Relaxed surfaces of ZrHf7O16 (P-42m)

Miller indices refer to the conventional cell with roughly a = 5.6 Å, c = 10.3 Å. A slab's termination, or an adsorbate's site, needn't be the most stable one. Unless it was free, the lattice is the bulk crystal's, which may come from another functional.

A (111) slab (21 Hf, 48 O and 3 Zr atoms), relaxed in r2SCAN with the first 24 atoms held:
72
Lattice="7.9908 0 0 3.9954 11.2937 0 0 0 24.9266" pbc="T T F"
O 1.999 2.584 11.238
O 5.992 2.584 11.238
O 3.995 8.242 11.249
O 7.991 8.247 11.237
Hf 1.999 4.576 11.992
Hf 5.992 4.576 11.992
Hf 3.995 10.237 11.998
Hf 7.991 10.238 11.996
O 7.991 5.041 12.167
O 3.995 5.054 12.172
O 5.993 10.707 12.175
O 9.989 10.707 12.175
O 3.995 0.936 12.749
O 5.986 6.569 12.745
O 9.995 6.569 12.745
O 7.991 0.935 12.752
Hf 1.998 1.406 12.928
Hf 5.993 1.406 12.928
Hf 3.995 7.053 12.928
Zr 7.991 7.053 12.928
O 1.998 3.399 13.682
O 5.993 3.399 13.682
O 3.995 9.053 13.685
O 7.991 9.066 13.69
O 1.992 4.058 7.553
O 5.999 4.058 7.553
O 3.995 9.729 7.556
O 7.991 9.714 7.557
O 1.999 0.822 8.181
O 5.992 0.822 8.181
O 3.995 6.446 8.158
O 7.991 6.462 8.17
Hf 3.995 0.22 8.322
Hf 7.991 0.235 8.33
Hf 5.993 5.857 8.313
Hf 9.988 5.857 8.313
O 3.995 2.281 9.035
O 7.991 2.285 9.038
O 6 7.914 9.032
O 9.982 7.914 9.032
Hf 2 2.801 9.102
Hf 5.991 2.801 9.102
Hf 7.991 8.445 9.097
Zr 3.995 8.451 9.091
O 2.002 4.853 9.969
O 5.989 4.853 9.969
O 3.995 10.525 9.979
O 7.991 10.506 9.971
O 2.001 1.131 14.949
O 5.989 1.131 14.949
O 3.995 6.796 14.956
O 7.991 6.787 14.963
Hf 1.998 3.186 15.82
Hf 5.993 3.186 15.82
Hf 3.995 8.843 15.812
Hf 7.991 8.833 15.828
O 3.995 3.7 15.882
O 7.991 3.708 15.872
O 5.993 9.353 15.891
O 9.988 9.353 15.891
Hf 1.999 0.124 16.6
Hf 5.992 0.124 16.6
Zr 3.995 5.78 16.629
Hf 7.991 5.766 16.61
O 3.995 10.821 16.734
O 7.991 10.815 16.747
O 1.987 5.155 16.759
O 6.004 5.155 16.759
O 1.995 1.921 17.365
O 5.996 1.921 17.365
O 3.995 7.586 17.375
O 7.991 7.566 17.375

A (001) slab (7 Hf, 16 O and 1 Zr atoms), relaxed in r2SCAN:
24
Lattice="5.6504 0 0 0 5.6504 0 0 0 25.5634" pbc="T T F"
Hf 0 2.825 7.923
O 4.286 1.473 7.998
O 1.365 4.177 7.998
O 2.825 0 9.814
O 0 2.825 9.784
Hf 4.137 1.315 10.151
Hf 1.513 4.335 10.151
O 0 0 10.62
O 2.825 2.825 10.636
O 4.204 1.388 12.275
O 1.446 4.262 12.275
Zr 0 0 12.782
Hf 2.825 2.825 12.782
O 1.388 1.446 13.288
O 4.262 4.204 13.288
O 0 0 14.943
O 2.825 2.825 14.928
Hf 1.315 1.513 15.412
Hf 4.335 4.137 15.412
O 0 2.825 15.75
O 2.825 0 15.779
Hf 2.825 0 17.64
O 1.473 1.365 17.565
O 4.177 4.286 17.565

A (110) slab (21 Hf, 48 O and 3 Zr atoms), relaxed in r2SCAN with the first 24 atoms held:
72
Lattice="7.9908 0 0 0 10.5634 0 0 0 24.9951" pbc="T T F"
Hf 0 0 11.495
Zr 3.995 0 11.495
O 0 2.138 11.495
O 3.995 2.151 11.495
O 1.996 5.785 11.495
O 5.995 5.785 11.495
Hf 1.996 7.915 11.495
Hf 5.994 7.915 11.495
O 0 8.425 11.495
O 3.995 8.412 11.495
O 1.991 10.045 11.495
O 6 10.045 11.495
O 0 0.518 13.486
O 3.995 0.518 13.5
Hf 0 2.648 13.492
Hf 3.995 2.648 13.494
O 1.998 3.151 13.493
O 5.993 3.151 13.493
O 0 4.779 13.492
O 3.995 4.779 13.495
Hf 1.998 5.282 13.493
Hf 5.993 5.282 13.493
O 1.998 7.412 13.493
O 5.993 7.412 13.493
O 0 8.36 7.287
O 3.995 8.367 7.296
O 2.008 10.103 7.265
O 5.983 10.103 7.265
O 0 2.011 7.51
O 3.995 1.993 7.504
O 1.997 5.925 7.513
O 5.994 5.925 7.513
Zr 0 0.083 7.568
Hf 3.995 0.063 7.58
Hf 1.996 7.854 7.59
Hf 5.995 7.854 7.59
Hf 3.995 2.647 9.41
Hf 0 2.65 9.429
O 1.998 3.155 9.449
O 5.993 3.155 9.449
Hf 1.998 5.276 9.416
Hf 5.993 5.276 9.416
O 0 0.42 9.502
O 3.995 0.408 9.49
O 0 4.768 9.463
O 3.995 4.766 9.452
O 1.996 7.519 9.501
O 5.995 7.519 9.501
O 3.995 2.247 15.491
O 0 2.269 15.492
O 1.999 5.679 15.489
O 5.992 5.679 15.489
O 0 8.421 15.534
O 3.995 8.435 15.529
O 2.004 10.041 15.541
O 5.987 10.041 15.541
Zr 0 0 15.587
Hf 1.998 7.924 15.568
Hf 5.992 7.924 15.568
Hf 3.995 10.559 15.576
Hf 0 2.603 17.398
Hf 3.995 2.583 17.399
Hf 2 5.352 17.4
Hf 5.99 5.352 17.4
O 0 0.67 17.486
O 3.995 0.654 17.477
O 2.002 7.278 17.475
O 5.989 7.278 17.475
O 2 3.103 17.703
O 5.991 3.103 17.703
O 0 4.838 17.706
O 3.995 4.835 17.704

A (101) slab (21 Hf, 48 O and 3 Zr atoms), relaxed in r2SCAN with the first 32 atoms held:
72
Lattice="5.6504 0 0 0 11.9796 0 0 0 29.4798" pbc="T T F"
O 0 2.539 12.005
O 4.233 5.524 12.006
O 0 8.546 12.015
O 4.237 11.53 12.008
O 1.414 0.438 12.482
O 2.825 3.432 12.483
O 1.417 6.438 12.494
O 2.825 9.428 12.487
Hf 1.414 2.316 13.487
Hf 2.825 5.317 13.492
Hf 1.414 8.318 13.496
Hf 2.825 11.307 13.492
O 2.825 1.206 14.497
O 1.417 4.196 14.489
O 2.825 7.202 14.5
O 1.414 10.196 14.501
O 0 2.087 14.968
O 4.233 5.11 14.977
O 0 8.095 14.978
O 4.237 11.084 14.975
Hf 4.237 0.982 15.98
Zr 0 3.984 15.983
Hf 4.237 6.986 15.985
Hf 0 9.974 15.983
O 4.233 2.859 16.988
O 0 5.881 16.997
O 4.237 8.865 16.99
O 0 11.853 16.988
O 2.825 0.767 17.465
O 1.417 3.773 17.477
O 2.825 6.763 17.469
O 1.414 9.752 17.465
O 1.527 3.257 7.544
O 2.72 6.255 7.546
O 2.718 0.26 7.552
O 1.517 9.248 7.551
Hf 2.659 1.948 8.543
Hf 1.58 4.943 8.539
Hf 2.66 7.943 8.538
Hf 1.574 10.937 8.545
O 1.388 0.989 9.624
O 2.843 3.98 9.627
O 1.402 6.969 9.623
O 2.835 9.976 9.633
O 4.256 1.832 9.908
O 5.626 4.817 9.896
O 4.26 7.844 9.899
O 5.622 10.825 9.906
Hf 5.606 0.684 11.003
Hf 4.28 3.672 11
Zr 5.605 6.675 11.002
Hf 4.279 9.675 11.004
Hf 2.784 2.624 18.476
Hf 1.456 5.627 18.473
Hf 2.779 8.619 18.469
Hf 1.455 11.612 18.47
O 1.448 1.468 19.568
O 2.793 4.471 19.575
O 1.438 7.467 19.571
O 2.8 10.457 19.564
O 4.233 2.348 19.844
O 0.018 5.325 19.849
O 4.223 8.319 19.841
O 0.021 11.299 19.847
Hf 4.394 4.367 20.927
Hf 5.485 7.353 20.928
Hf 4.402 10.336 20.919
Zr 5.487 1.365 20.963
O 4.328 0.044 21.923
O 4.332 6.056 21.917
O 5.54 9.038 21.924
O 5.517 3.066 21.951

A (110) slab (42 Hf, 96 O and 6 Zr atoms), relaxed in r2SCAN:
144
Lattice="7.9908 0 0 0 21.1268 0 0 0 26.9995" pbc="T T F"
O 1.999 3.109 7.309
O 5.992 3.109 7.309
O 0 4.831 7.309
O 3.995 4.825 7.31
O 0 0.7 7.482
O 3.995 0.684 7.488
O 2.003 7.246 7.493
O 5.987 7.246 7.493
Hf 0 2.636 7.633
Hf 3.995 2.619 7.63
Hf 2 5.315 7.631
Hf 5.99 5.315 7.631
O 2.009 10.044 9.289
O 5.982 10.044 9.289
O 0 18.973 9.304
O 3.995 18.992 9.303
Zr 0 0.028 9.363
Hf 3.995 0.023 9.368
Hf 1.997 7.895 9.38
Hf 5.993 7.895 9.38
O 0 2.307 9.535
O 3.995 2.289 9.534
O 1.998 5.637 9.538
O 5.993 5.637 9.538
O 0 8.37 9.495
O 3.995 8.372 9.514
O 0 12.518 9.516
O 3.995 12.496 9.513
O 2.003 16.542 9.52
O 5.988 16.542 9.52
O 2.004 20.657 9.49
O 5.987 20.657 9.49
Zr 0 10.58 9.642
Hf 3.995 10.559 9.659
Hf 1.998 18.477 9.663
Hf 5.993 18.477 9.663
O 0 0.551 11.443
O 3.995 0.552 11.423
O 1.992 7.377 11.438
O 5.998 7.377 11.438
Hf 0 13.201 11.393
Hf 3.995 13.193 11.378
O 1.998 13.719 11.427
O 5.993 13.719 11.427
O 0 15.327 11.438
O 3.995 15.324 11.432
Hf 2 15.849 11.384
Hf 5.991 15.849 11.384
Hf 0 2.652 11.595
Hf 3.995 2.655 11.592
O 1.998 3.145 11.586
O 5.993 3.145 11.586
O 0 4.781 11.589
O 3.995 4.782 11.583
Hf 1.997 5.274 11.595
Hf 5.994 5.274 11.595
O 3.995 10.946 11.554
O 0 10.955 11.559
O 1.998 18.106 11.56
O 5.993 18.106 11.56
Hf 1.996 7.926 13.407
Hf 5.995 7.926 13.407
O 0 8.423 13.435
O 3.995 8.41 13.431
O 0 12.666 13.442
O 3.995 12.676 13.443
O 1.998 16.383 13.441
O 5.992 16.383 13.441
O 1.991 20.612 13.434
O 6 20.612 13.434
Hf 0 21.116 13.409
Zr 3.995 21.116 13.4
O 0 2.103 13.557
O 3.995 2.113 13.556
O 1.998 5.82 13.558
O 5.992 5.82 13.558
O 1.991 10.048 13.565
O 6 10.048 13.565
Hf 0 10.552 13.59
Zr 3.995 10.552 13.599
Hf 1.996 18.489 13.593
Hf 5.995 18.489 13.593
O 0 18.986 13.564
O 3.995 18.974 13.569
O 0 0.391 15.44
O 3.995 0.383 15.445
O 1.998 7.543 15.439
O 5.993 7.543 15.439
Hf 0 13.215 15.405
Hf 3.995 13.219 15.407
O 1.998 13.708 15.414
O 5.993 13.708 15.414
O 0 15.345 15.41
O 3.995 15.346 15.417
Hf 1.997 15.837 15.405
Hf 5.994 15.837 15.405
Hf 0 2.637 15.607
Hf 3.995 2.63 15.622
O 1.998 3.156 15.572
O 5.993 3.156 15.572
O 0 4.764 15.562
O 3.995 4.761 15.567
Hf 2 5.286 15.615
Hf 5.991 5.286 15.615
O 0 11.114 15.557
O 3.995 11.115 15.576
O 1.992 17.941 15.562
O 5.998 17.941 15.562
Hf 1.998 7.914 17.336
Hf 5.993 7.914 17.336
Hf 3.995 21.122 17.341
Zr 0 0.017 17.358
O 3.995 1.933 17.486
O 0 1.954 17.483
O 2.003 5.978 17.479
O 5.988 5.978 17.479
O 2.004 10.094 17.509
O 5.987 10.094 17.509
O 0 12.87 17.464
O 3.995 12.852 17.466
O 1.998 16.201 17.461
O 5.993 16.201 17.461
O 0 18.933 17.504
O 3.995 18.935 17.485
Zr 0 10.591 17.637
Hf 3.995 10.587 17.631
Hf 1.997 18.458 17.62
Hf 5.993 18.458 17.62
O 0 8.41 17.696
O 3.995 8.428 17.696
O 2.009 20.607 17.711
O 5.982 20.607 17.711
Hf 0 13.199 19.367
Hf 3.995 13.182 19.369
Hf 2 15.879 19.368
Hf 5.99 15.879 19.368
O 3.995 11.248 19.511
O 0 11.263 19.517
O 2.003 17.809 19.506
O 5.987 17.809 19.506
O 1.999 13.672 19.69
O 5.992 13.672 19.69
O 0 15.394 19.691
O 3.995 15.389 19.689
